Relaxed crystal structures

Ba2PrNbO6 (R-3), relaxed in r2SCAN:
{"group": "R-3", "cell": {"a": 6.134, "c": 14.796}, "sites": [["Ba", "6c", 0, 0, 0.2521], ["Pr", "3a", 0, 0, 0], ["Nb", "3b", 0, 0, 0.5], ["O", "18f", 0.0319, 0.458, 0.2444]]}

Lu2NbO5(OH) (P2/c), relaxed in r2SCAN:
{"group": "P2/c", "cell": {"a": 7.686, "b": 5.392, "c": 11.271, "beta": 106.36}, "sites": [["Nb", "4g", 0.2928, 0.2339, 0.3804], ["Lu", "2e", 0, 0.7376, 0.25], ["Lu", "2f", 0.5, 0.6644, 0.25], ["Lu", "4g", 0.2073, 0.1466, 0.0836], ["O", "4g", 0.1425, 0.5281, 0.445], ["O", "4g", 0.5243, 0.339, 0.3828], ["O", "4g", 0.2905, -0.0471, 0.2714], ["O", "4g", 0.3653, 0.1695, 0.5563], ["O", "4g", 0.0602, 0.0232, 0.397], ["O", "4g", 0.2041, 0.4513, 0.2326], ["H", "4g", 0.1186, 0.4239, 0.5084]]}

Lu2NbO5(OH) (P21/c), relaxed in r2SCAN:
{"group": "P2_1/a", "cell": {"a": 5.33, "b": 5.556, "c": 15.625, "beta": 97.25}, "sites": [["Lu", "4e", 0.1574, 0.025, 0.1075], ["Lu", "4e", 0.2218, 0.0257, 0.4323], ["Nb", "4e", 0.1552, 0.5638, 0.2575], ["O", "4e", 0.2756, 0.3649, 0.0206], ["O", "4e", 0.3778, 0.6866, 0.1668], ["O", "4e", 0.0167, 0.3375, 0.1728], ["O", "4e", -0.1527, 0.6296, 0.3091], ["O", "4e", 0.331, 0.3798, 0.34], ["O", "4e", 0.5013, 0.2454, 0.51], ["H", "4e", 0.1813, 0.4836, 0.0486]]}

Lu2NbO5(OH) (P-1), no spin, relaxed in r2SCAN:
{"group": "P-1", "cell": {"a": 5.414, "b": 5.561, "c": 8.404, "alpha": 71.81, "beta": 100.47, "gamma": 89.52}, "sites": [["Lu", "2i", 0.1858, -0.0639, 0.1844], ["Lu", "2i", 0.7076, 0.3483, 0.1996], ["Nb", "2i", 0.2545, 0.3097, 0.5046], ["O", "2i", 0.3156, 0.332, 0.0487], ["O", "2i", 0.8316, 0.1549, 0.041], ["O", "2i", 0.4589, 0.5104, 0.3452], ["O", "2i", 0.9564, 0.6302, 0.3414], ["O", "2i", 0.0757, 0.159, 0.355], ["O", "2i", 0.5654, -0.019, 0.3431], ["H", "2i", 0.219, 0.4398, 0.0898]]}

Lu2NbO5(OH) (P21), relaxed in r2SCAN:
{"group": "P2_1", "cell": {"a": 5.45, "b": 5.61, "c": 7.779, "beta": 82.82}, "sites": [["Lu", "2a", 0.3086, 0.57, 0.0181], ["Lu", "2a", 0.1951, 0.4147, 0.4834], ["Nb", "2a", 0.2659, -0.0049, 0.7355], ["O", "2a", 0.9645, 0.1698, 0.6902], ["O", "2a", 0.5399, 0.8093, 0.8085], ["O", "2a", 0.0844, 0.7101, 0.6659], ["O", "2a", 0.4072, 0.2659, 0.8543], ["O", "2a", 0.0812, 0.9186, 0.9983], ["O", "2a", 0.4312, 0.0852, 0.5225], ["H", "2a", 0.8838, 0.5067, 0.8997]]}
